Relaxed structures: Fm-3m Al(100) on I-42d CuGaTe2(103)

16 cells of Al(100) on 2 of CuGaTe2(103), with [011] along [3-1-1]; the film is strained by +3.7% and −1.1% in the plane and −1.1% along its normal. The learned potential PET-MAD placed the film on the substrate, for up to three pairs of terminations. DFT then relaxed up to 6 Å on each side of the interface, with the rest of the substrate held and the rest of the film rigid, and the same atoms of each slab alone.

The interface (Al96Cu28Ga28Te56), relaxed in r2SCAN+rVV10:
208
Lattice="3.0015 10.8125 0 -12.0061 0 0 0 0 48" pbc="T T F"
Te -7.654 6.221 6.872
Te -1.651 6.221 6.872
Te -7.587 2.009 7.709
Te -1.584 2.009 7.709
Ga -6.501 4.366 8.01
Ga -0.498 4.366 8.01
Te -4.575 8.632 8.618
Te 1.428 8.632 8.618
Ga -6.397 0.08 8.934
Ga -0.394 0.08 8.934
Cu -8.912 6.653 9.058
Cu -2.909 6.653 9.058
Te -10.423 4.574 9.584
Te -4.42 4.574 9.584
Cu -8.921 2.483 9.887
Cu -2.918 2.483 9.887
Te -10.401 0.454 10.514
Te -4.398 0.454 10.514
Ga -5.984 9.018 10.803
Ga 0.019 9.018 10.803
Te -7.596 7 11.246
Te -1.593 7 11.246
Ga -5.984 4.947 11.671
Ga 0.019 4.947 11.671
Te -7.505 2.816 12.023
Te -1.502 2.816 12.023
Cu -6.003 0.785 12.494
Cu 0 0.785 12.494
Te -4.433 9.519 12.909
Te 1.57 9.519 12.909
Cu -9.005 7.441 13.325
Cu -3.002 7.441 13.325
Te -4.502 5.42 13.778
Te 1.501 5.42 13.778
Ga -9.005 3.285 14.155
Ga -3.002 3.285 14.155
Te -10.574 1.206 14.571
Te -4.571 1.206 14.571
Ga -6.003 9.941 14.986
Ga 0 9.941 14.986
Te -7.504 7.805 15.363
Te -1.501 7.805 15.363
Cu -6.003 5.784 15.817
Cu 0 5.784 15.817
Te -7.435 3.706 16.232
Te -1.432 3.706 16.232
Cu -6.003 1.628 16.648
Cu 0 1.628 16.648
Te -4.502 10.42 17.102
Te 1.501 10.42 17.102
Ga -9.005 8.284 17.479
Ga -3.002 8.284 17.479
Te -4.571 6.206 17.894
Te 1.432 6.206 17.894
Ga -9.005 4.128 18.309
Ga -3.002 4.128 18.309
Te -10.505 1.992 18.687
Te -4.502 1.992 18.687
Cu -6.003 10.784 19.14
Cu 0 10.784 19.14
Te -7.435 8.705 19.556
Te -1.432 8.705 19.556
Cu -6.003 6.627 19.971
Cu 0 6.627 19.971
Te -7.504 4.606 20.425
Te -1.501 4.606 20.425
Ga -6.003 2.471 20.802
Ga 0 2.471 20.802
Te -7.573 0.393 21.217
Te -1.57 0.393 21.217
Ga -9.005 9.127 21.633
Ga -3.002 9.127 21.633
Te -4.502 6.991 22.01
Te 1.501 6.991 22.01
Cu -9.005 4.97 22.463
Cu -3.002 4.97 22.463
Te -10.436 2.892 22.879
Te -4.433 2.892 22.879
Cu -9.005 0.814 23.294
Cu -3.002 0.814 23.294
Te -7.504 9.606 23.748
Te -1.501 9.606 23.748
Ga -6.003 7.47 24.125
Ga 0 7.47 24.125
Te -1.601 5.417 24.526
Te -7.587 5.407 24.569
Ga -0.045 3.361 24.933
Ga -5.988 3.346 25.019
Te -1.455 1.155 25.24
Te -7.497 1.166 25.267
Cu -9.08 9.875 25.698
Cu -3.103 9.885 25.699
Te -4.448 7.821 26.266
Te 1.463 7.912 26.288
Cu -9.022 5.885 26.629
Cu -2.915 5.816 26.659
Te -10.526 3.852 27.045
Ga -9.258 1.533 27.184
Te -4.428 3.823 27.181
Ga -3.084 1.584 27.255
Te -7.514 10.121 27.707
Te -1.676 10.392 27.749
Ga -5.702 8.306 28.631
Ga 0.135 8.542 28.633
Te -1.38 6.271 28.709
Te -7.717 6.377 28.817
Te -1.133 1.914 29.01
Te -7.634 2.554 28.969
Cu 0.937 4.656 29.546
Cu -5.829 0.733 29.748
Cu -5.055 3.286 29.709
Cu -9.136 10.309 29.697
Al -9.736 3.021 31.049
Al 1.045 9.056 31.039
Al -6.071 5.1 31.114
Al -9.114 5.707 31.062
Al -2.562 7.062 31.093
Al -5.256 7.801 31.139
Al -8.197 8.484 31.14
Al -10.343 0.329 31.246
Al -3.377 4.355 31.199
Al 0.277 6.343 31.225
Al -1.846 9.762 31.197
Al -4.582 10.476 31.228
Al -4.017 1.636 31.257
Al -0.519 3.638 31.278
Al -1.241 0.876 31.441
Al -6.717 2.34 31.471
Al -7.939 4.094 33.059
Al -1.538 5.387 33.134
Al -7.132 6.743 33.062
Al -9.924 7.424 33.099
Al -0.756 8.064 33.11
Al -8.625 1.347 33.182
Al -11.433 2.004 33.197
Al -2.284 2.681 33.212
Al 1.289 4.702 33.239
Al -4.328 6.05 33.151
Al -3.576 8.759 33.154
Al -6.393 9.43 33.159
Al -0.021 10.705 33.163
Al -5.765 0.594 33.283
Al -5.034 3.373 33.281
Al -9.144 10.064 33.269
Al -6.115 5.058 35.146
Al -8.915 5.712 35.128
Al -2.537 7.064 35.139
Al -5.358 7.734 35.131
Al -10.409 0.292 35.188
Al -1.218 0.98 35.16
Al -4.009 1.644 35.201
Al -6.862 2.354 35.158
Al -9.66 3.011 35.17
Al -0.484 3.694 35.156
Al -3.289 4.384 35.186
Al 0.26 6.398 35.156
Al -8.152 8.39 35.176
Al 1.034 9.075 35.174
Al -1.773 9.745 35.207
Al -4.61 10.437 35.171
Al -5.812 0.645 37.154
Al -8.626 1.321 37.154
Al -11.44 1.997 37.154
Al -2.247 2.672 37.154
Al -5.061 3.348 37.154
Al -7.875 4.024 37.154
Al -10.689 4.7 37.154
Al -1.497 5.376 37.154
Al -4.311 6.051 37.154
Al -7.125 6.727 37.154
Al -9.939 7.403 37.154
Al -0.747 8.079 37.154
Al -3.561 8.755 37.154
Al -6.374 9.43 37.154
Al -9.188 10.106 37.154
Al 0.004 10.782 37.154
Al -10.409 0.305 39.146
Al -1.217 0.981 39.146
Al -4.031 1.657 39.146
Al -6.845 2.332 39.146
Al -9.659 3.008 39.146
Al -0.467 3.684 39.146
Al -3.281 4.36 39.146
Al -6.094 5.035 39.146
Al -8.908 5.711 39.146
Al 0.284 6.387 39.146
Al -2.53 7.063 39.146
Al -5.344 7.739 39.146
Al -8.158 8.414 39.146
Al 1.034 9.09 39.146
Al -1.78 9.766 39.146
Al -4.594 10.442 39.146
Al -5.812 0.642 41.158
Al -8.626 1.318 41.158
Al -11.44 1.994 41.158
Al -2.248 2.669 41.158
Al -5.062 3.345 41.158
Al -7.876 4.021 41.158
Al -10.69 4.697 41.158
Al -1.498 5.372 41.158
Al -4.311 6.048 41.158
Al -7.125 6.724 41.158
Al -9.939 7.4 41.158
Al -0.747 8.075 41.158
Al -3.561 8.751 41.158
Al -6.375 9.427 41.158
Al -9.189 10.103 41.158
Al 0.003 10.779 41.158

The strained slab of Fm-3m Al(100) alone (Al96), relaxed in r2SCAN+rVV10:
96
Lattice="3.0015 10.8125 0 -12.0061 0 0 0 0 23.04" pbc="T T F"
Al -10.415 0.314 6.516
Al -1.224 0.987 6.517
Al -4.038 1.664 6.516
Al -6.852 2.34 6.517
Al -9.669 3.017 6.517
Al -0.478 3.692 6.517
Al -3.291 4.369 6.516
Al -6.104 5.044 6.515
Al -8.92 5.719 6.516
Al 0.277 6.394 6.516
Al -2.538 7.071 6.516
Al -5.353 7.747 6.516
Al -8.167 8.425 6.517
Al 1.026 9.099 6.518
Al -1.789 9.774 6.516
Al -4.602 10.449 6.516
Al -5.823 0.651 8.527
Al -8.636 1.328 8.527
Al 0.556 2.004 8.525
Al -2.258 2.68 8.526
Al -5.072 3.355 8.527
Al -7.887 4.031 8.526
Al 1.306 4.705 8.527
Al -1.508 5.383 8.526
Al -4.322 6.058 8.526
Al -7.137 6.734 8.526
Al 2.057 7.41 8.527
Al -0.757 8.084 8.526
Al -3.572 8.76 8.527
Al -6.385 9.436 8.527
Al 2.808 10.112 8.527
Al -0.007 10.787 8.526
Al -10.419 0.315 10.516
Al -1.227 0.991 10.516
Al -4.041 1.666 10.516
Al -6.855 2.343 10.517
Al -9.668 3.018 10.516
Al -0.476 3.694 10.517
Al -3.289 4.369 10.516
Al -6.104 5.045 10.516
Al -8.918 5.721 10.516
Al 0.274 6.397 10.517
Al -2.54 7.072 10.516
Al -5.354 7.748 10.516
Al -8.168 8.424 10.517
Al 1.024 9.1 10.516
Al -1.79 9.775 10.516
Al -4.604 10.451 10.517
Al -5.822 0.654 12.521
Al -8.636 1.33 12.521
Al 0.556 2.006 12.521
Al -2.258 2.682 12.521
Al -5.072 3.357 12.521
Al -7.886 4.033 12.521
Al 1.306 4.709 12.521
Al -1.508 5.385 12.521
Al -4.322 6.061 12.521
Al -7.136 6.736 12.521
Al 2.057 7.412 12.521
Al -0.757 8.088 12.521
Al -3.571 8.764 12.521
Al -6.385 9.44 12.521
Al 2.807 10.115 12.521
Al -0.007 10.791 12.521
Al -10.42 0.314 14.513
Al -1.228 0.99 14.513
Al -4.042 1.666 14.513
Al -6.855 2.342 14.513
Al -9.669 3.017 14.513
Al -0.477 3.693 14.513
Al -3.291 4.369 14.513
Al -6.105 5.045 14.513
Al -8.919 5.721 14.513
Al 0.273 6.396 14.513
Al -2.541 7.072 14.513
Al -5.355 7.748 14.513
Al -8.169 8.424 14.513
Al 1.024 9.099 14.513
Al -1.79 9.775 14.513
Al -4.604 10.451 14.513
Al -5.823 0.651 16.525
Al -8.637 1.327 16.525
Al 0.555 2.003 16.525
Al -2.259 2.679 16.525
Al -5.072 3.354 16.525
Al -7.886 4.03 16.525
Al 1.306 4.706 16.525
Al -1.508 5.382 16.525
Al -4.322 6.057 16.525
Al -7.136 6.733 16.525
Al 2.056 7.409 16.525
Al -0.758 8.085 16.525
Al -3.572 8.761 16.525
Al -6.386 9.436 16.525
Al 2.807 10.112 16.525
Al -0.007 10.788 16.525

The interface (Al96Cu28Ga28Te56), relaxed in r2SCAN+rVV10:
208
Lattice="3.0015 10.8125 0 -12.0061 0 0 0 0 48" pbc="T T F"
Te -4.881 4.409 6.827
Te 1.122 4.409 6.827
Te -10.683 0.421 7.61
Te -4.68 0.421 7.61
Cu -9.183 5.943 7.574
Cu -3.18 5.943 7.574
Cu -9.53 2.634 8.042
Cu -3.527 2.634 8.042
Ga -6.437 9.448 8.827
Ga -0.434 9.448 8.827
Te -7.481 7.041 8.921
Te -1.478 7.041 8.921
Ga -5.923 4.872 9.146
Ga 0.08 4.872 9.146
Te -7.516 2.782 9.572
Te -1.513 2.782 9.572
Cu -5.821 0.795 9.893
Cu 0.182 0.795 9.893
Te -4.406 9.581 10.449
Te 1.598 9.581 10.449
Cu -9.072 7.433 10.908
Cu -3.068 7.433 10.908
Te -4.514 5.373 11.33
Te 1.489 5.373 11.33
Ga -8.979 3.264 11.695
Ga -2.975 3.264 11.695
Te -10.574 1.206 12.121
Te -4.571 1.206 12.121
Ga -6.003 9.941 12.536
Ga 0 9.941 12.536
Te -7.504 7.805 12.913
Te -1.501 7.805 12.913
Cu -6.003 5.784 13.367
Cu 0 5.784 13.367
Te -7.435 3.706 13.782
Te -1.432 3.706 13.782
Cu -6.003 1.628 14.198
Cu 0 1.628 14.198
Te -4.502 10.42 14.651
Te 1.501 10.42 14.651
Ga -9.005 8.284 15.028
Ga -3.002 8.284 15.028
Te -4.571 6.206 15.444
Te 1.432 6.206 15.444
Ga -9.005 4.128 15.859
Ga -3.002 4.128 15.859
Te -10.505 1.992 16.236
Te -4.502 1.992 16.236
Cu -6.003 10.784 16.69
Cu 0 10.784 16.69
Te -7.435 8.705 17.105
Te -1.432 8.705 17.105
Cu -6.003 6.627 17.521
Cu 0 6.627 17.521
Te -7.504 4.606 17.974
Te -1.501 4.606 17.974
Ga -6.003 2.471 18.352
Ga 0 2.471 18.352
Te -7.573 0.393 18.767
Te -1.57 0.393 18.767
Ga -9.005 9.127 19.182
Ga -3.002 9.127 19.182
Te -4.502 6.991 19.56
Te 1.501 6.991 19.56
Cu -9.005 4.97 20.013
Cu -3.002 4.97 20.013
Te -10.436 2.892 20.429
Te -4.433 2.892 20.429
Cu -9.005 0.814 20.844
Cu -3.002 0.814 20.844
Te -7.504 9.606 21.298
Te -1.501 9.606 21.298
Ga -6.003 7.47 21.675
Ga 0 7.47 21.675
Te -7.573 5.392 22.09
Te -1.57 5.392 22.09
Ga -6.003 3.314 22.506
Ga 0 3.314 22.506
Te -7.504 1.178 22.883
Te -1.501 1.178 22.883
Cu -9.005 9.97 23.336
Cu -3.002 9.97 23.336
Te -4.433 7.891 23.752
Te 1.57 7.891 23.752
Cu -8.979 5.847 24.166
Cu -2.972 5.843 24.181
Te -10.487 3.831 24.598
Te -4.479 3.817 24.594
Ga -9.059 1.652 24.973
Ga -3.017 1.657 24.982
Te -7.541 10.333 25.385
Te -1.525 10.339 25.356
Ga 0.025 8.23 25.871
Ga -5.928 8.267 25.888
Te -7.558 6.248 26.256
Te -1.612 6.229 26.323
Cu -6.115 4.182 26.493
Cu -0.043 4.262 26.556
Te -7.409 2.051 26.992
Te -1.351 2.113 26.972
Cu -3.194 10.636 27.242
Cu 2.83 10.695 27.292
Te 1.41 8.745 28.03
Te -4.577 8.714 28.111
Te -10.442 4.716 28.534
Te -4.649 4.538 28.56
Ga -8.707 6.879 28.657
Ga -2.845 6.667 28.791
Ga -2.927 2.566 29.013
Te -4.46 0.352 29.148
Ga -8.582 2.908 29.194
Te -10.657 0.413 29.352
Al -7.362 7.101 30.985
Al -1.72 5.901 31.105
Al -5.269 3.836 31.2
Al 1.019 5.102 31.194
Al 1.8 7.844 31.238
Al -5.953 1.094 31.287
Al -2.12 3.115 31.313
Al -7.942 4.413 31.301
Al -4.588 6.598 31.291
Al -0.893 8.479 31.298
Al -3.671 9.171 31.299
Al -6.388 9.666 31.285
Al 2.634 10.437 31.332
Al -2.977 0.324 31.394
Al -8.657 1.626 31.389
Al 0.511 2.353 31.351
Al -4.11 2.099 33.132
Al -3.398 4.796 33.118
Al -9.033 6.135 33.135
Al -9.767 3.443 33.175
Al -6.229 5.506 33.229
Al -8.238 8.77 33.168
Al -1.901 10.193 33.245
Al -7.689 0.005 33.302
Al -10.49 0.646 33.254
Al -1.275 1.381 33.283
Al -6.959 2.771 33.29
Al -0.581 4.132 33.288
Al 0.16 6.786 33.251
Al -2.623 7.465 33.254
Al 0.902 9.434 33.333
Al -5.417 8.136 33.362
Al -3.119 0.4 35.22
Al -5.901 1.045 35.234
Al -8.743 1.744 35.227
Al 0.477 2.401 35.218
Al -2.364 3.093 35.23
Al -5.147 3.764 35.184
Al -7.987 4.453 35.237
Al 1.238 5.12 35.225
Al -1.607 5.785 35.231
Al -4.403 6.438 35.237
Al -7.255 7.13 35.247
Al 1.977 7.789 35.244
Al -0.849 8.485 35.244
Al 2.753 10.48 35.233
Al -3.643 9.146 35.262
Al -6.473 9.83 35.259
Al -7.691 0.037 37.225
Al -10.505 0.713 37.225
Al -1.312 1.389 37.225
Al -4.126 2.065 37.225
Al -6.94 2.74 37.225
Al -9.754 3.416 37.225
Al -0.562 4.092 37.225
Al -3.376 4.768 37.225
Al -6.19 5.443 37.225
Al -9.004 6.119 37.225
Al 0.188 6.795 37.225
Al -2.626 7.471 37.225
Al -5.44 8.147 37.225
Al -8.254 8.822 37.225
Al 0.939 9.498 37.225
Al -1.875 10.174 37.225
Al -3.096 0.373 39.217
Al -5.91 1.049 39.217
Al -8.724 1.725 39.217
Al 0.468 2.4 39.217
Al -2.345 3.076 39.217
Al -5.159 3.752 39.217
Al -7.973 4.428 39.217
Al 1.219 5.104 39.217
Al -1.595 5.779 39.217
Al -4.409 6.455 39.217
Al -7.223 7.131 39.217
Al 1.969 7.807 39.217
Al -0.845 8.482 39.217
Al -3.659 9.158 39.217
Al -6.473 9.834 39.217
Al 2.72 10.51 39.217
Al -7.691 0.034 41.229
Al -10.505 0.71 41.229
Al -1.313 1.386 41.229
Al -4.127 2.061 41.229
Al -6.941 2.737 41.229
Al -9.755 3.413 41.229
Al -0.562 4.089 41.229
Al -3.376 4.765 41.229
Al -6.19 5.44 41.229
Al -9.004 6.116 41.229
Al 0.188 6.792 41.229
Al -2.626 7.468 41.229
Al -5.44 8.143 41.229
Al -8.254 8.819 41.229
Al 0.938 9.495 41.229
Al -1.876 10.171 41.229
